Relaxed point defects in Zr4InGe7 (Pmm2)

Each is one defect in a periodic cell, named by the atoms that it adds and removes. Nearby atoms may have rearranged, and its site needn't be the most stable one. Unless it was free, the lattice is the bulk crystal's, which may come from another functional.

One Zr vacancy (Ge56In8Zr31), relaxed in r2SCAN:
95
Lattice="7.6272 -7.6435 0 0 -15.287 0 15.2545 -15.287 -15.6175" pbc="T T T"
Ge 17.161 -21.02 -14.554
Ge 20.984 -36.307 -14.524
Ge 17.161 -32.482 -14.523
Ge 20.975 -32.485 -14.523
Ge 17.161 -28.663 -14.52
Ge 20.966 -28.663 -14.524
Ge 17.161 -24.844 -14.523
Ge 20.975 -24.841 -14.523
Zr 19.071 -34.397 -13.836
Zr 15.261 -30.574 -13.8
Zr 19.062 -30.574 -13.8
Zr 15.261 -26.752 -13.8
Zr 19.062 -26.752 -13.8
Zr 15.252 -22.93 -13.836
Zr 19.071 -22.93 -13.836
Zr 15.252 -19.11 -13.836
Ge 17.161 -30.59 -11.573
Ge 15.286 -28.663 -11.57
Ge 13.352 -26.74 -11.602
Ge 17.161 -26.736 -11.573
Ge 11.454 -24.858 -11.594
Ge 15.241 -24.825 -11.594
Ge 13.343 -22.942 -11.602
Ge 17.161 -22.922 -11.639
Ge 11.409 -21.02 -11.57
Ge 15.24 -21.02 -11.631
Ge 13.343 -19.097 -11.602
Ge 17.161 -19.117 -11.639
Ge 11.454 -17.181 -11.594
Ge 15.241 -17.215 -11.594
Ge 13.352 -15.299 -11.602
Ge 11.455 -13.376 -11.631
Zr 13.364 -28.663 -9.494
Zr 13.331 -21.02 -9.494
Zr 9.534 -17.088 -9.455
Zr 9.534 -13.376 -9.534
Zr 9.534 -9.664 -9.455
Zr 13.348 -24.841 -9.408
Zr 13.348 -17.198 -9.408
In 15.561 -30.347 -8.63
In 15.561 -26.979 -8.63
In 11.135 -22.704 -8.63
In 11.135 -19.336 -8.63
In 15.228 -22.866 -8.402
In 15.228 -19.174 -8.402
In 11.468 -15.222 -8.402
In 11.468 -11.53 -8.402
Ge 11.434 -24.786 -6.739
Ge 7.634 -17.253 -6.739
Ge 11.434 -17.253 -6.739
Ge 7.634 -9.499 -6.739
Ge 7.6 -21.02 -6.55
Ge 11.468 -21.02 -6.55
Ge 7.647 -13.376 -6.478
Ge 11.421 -13.376 -6.478
Zr 9.534 -22.942 -5.798
Zr 5.727 -19.106 -5.835
Zr 9.534 -19.097 -5.798
Zr 5.714 -15.29 -5.835
Zr 9.534 -15.334 -5.825
Zr 5.714 -11.462 -5.835
Zr 9.534 -11.419 -5.825
Zr 5.727 -7.647 -5.835
Ge 9.534 -24.831 -3.63
Ge 9.534 -21.02 -3.61
Ge 3.818 -19.102 -3.642
Ge 7.625 -19.107 -3.632
Ge 5.72 -17.198 -3.644
Ge 9.534 -17.208 -3.63
Ge 3.816 -15.289 -3.632
Ge 7.622 -15.294 -3.642
Ge 5.723 -13.376 -3.62
Ge 9.534 -13.376 -3.622
Ge 3.816 -11.463 -3.632
Ge 7.622 -11.458 -3.642
Ge 5.72 -9.554 -3.644
Ge 3.818 -7.651 -3.642
Ge 7.625 -7.646 -3.632
Ge 5.718 -5.733 -3.62
Zr 7.626 -21.02 -1.424
Zr 3.814 -17.196 -1.429
Zr 7.627 -17.2 -1.429
Zr 3.815 -13.376 -1.424
Zr 7.627 -13.376 -1.436
Zr 3.814 -9.556 -1.429
Zr 7.627 -9.553 -1.429
Zr 3.814 -5.733 -1.436
Ge 5.722 -19.107 -0.684
Ge 1.907 -15.287 -0.683
Ge 5.719 -15.289 -0.684
Ge 1.907 -11.465 -0.683
Ge 5.719 -11.464 -0.684
Ge 1.907 -7.65 -0.69
Ge 5.722 -7.645 -0.684
Ge 1.907 -3.816 -0.69
